Relaxed structures from a DFT study of the aqueous oxidation of the Ge-Ge bond of GeH2(GeH3)-GeH3 (a cluster model of germanium) by H2O2 with HCl; 3 further explicit waters, its parts already together, one-step oxidation

They can include metastable forms and fragments. Learned potentials proposed many of the starting structures.

The reactants' complex (1 Cl, 3 Ge, 17 H and 5 O atoms, singlet), relaxed in B3LYP-D4 in a continuum of water:
26
pbc="F F F"
Ge 1.034 -2.335 -1.341
Ge -1.002 -1.017 -1.572
Ge -0.636 0.931 -2.99
O -1.834 2.356 0.363
O -0.603 2.89 0.878
Cl -0.631 2.022 3.796
O 1.148 0.016 2.492
O 1.577 1.276 0.332
O -0.218 -2.136 2.16
H 2.161 -1.477 -0.731
H 1.502 -2.835 -2.723
H 0.815 -3.562 -0.43
H -1.471 -0.549 -0.171
H -2.138 -1.888 -2.155
H -0.25 0.48 -4.414
H -1.904 1.806 -3.085
H 0.511 1.796 -2.432
H -1.599 1.436 0.131
H 0.612 -0.845 2.336
H 0.315 -2.843 1.761
H 0.544 0.665 2.987
H 1.351 0.459 1.575
H 1.477 0.754 -0.479
H 0.806 1.892 0.351
H -0.917 -1.96 1.507
H -0.65 2.668 1.854

The products' complex (1 Cl, 3 Ge, 17 H and 5 O atoms, singlet), relaxed in B3LYP-D4 in a continuum of water:
26
pbc="F F F"
Ge -0.299 -0.996 3.042
Ge 1.347 -0.08 1.499
Ge 0.385 2.931 0.733
O -1.191 -2.307 -0.622
O 0.439 1.121 0.417
Cl -1.933 1.145 -3.209
O -1.766 0.146 -0.418
O 0.996 -2.102 -2.166
O 1.061 0.627 -2.284
H -1.014 -2.208 2.416
H -1.335 0.096 3.366
H 0.397 -1.443 4.342
H 1.951 -1.082 0.501
H 2.448 0.762 2.173
H 0.06 3.113 2.223
H -0.728 3.428 -0.196
H 1.773 3.475 0.365
H -0.367 -2.308 -1.187
H -0.9 0.575 -0.055
H 0.853 -2.438 -3.064
H -1.88 0.493 -1.367
H -1.563 -0.876 -0.491
H 0.183 0.835 -2.677
H 1.055 -1.114 -2.263
H -0.913 -2.628 0.252
H 0.939 0.833 -1.331

A reactant or product on its own (1 Cl, 9 H and 5 O atoms, singlet), relaxed in B3LYP-D4 in a continuum of water:
15
pbc="F F F"
Cl -0.463 -0.202 2.31
O 1.831 -1.125 0.386
O 0.254 -0.34 -1.46
O -1.827 -1.271 -0.312
O -0.878 2.247 0.455
O -0.02 2.185 -0.695
H -0.657 1.426 0.979
H 2.63 -0.584 0.49
H 1.233 -0.856 1.127
H 0.98 -0.676 -0.804
H -0.619 -0.765 -1.104
H -1.904 -2.238 -0.329
H -1.537 -1.045 0.605
H 0.166 0.641 -1.252
H 0.809 2.603 -0.394
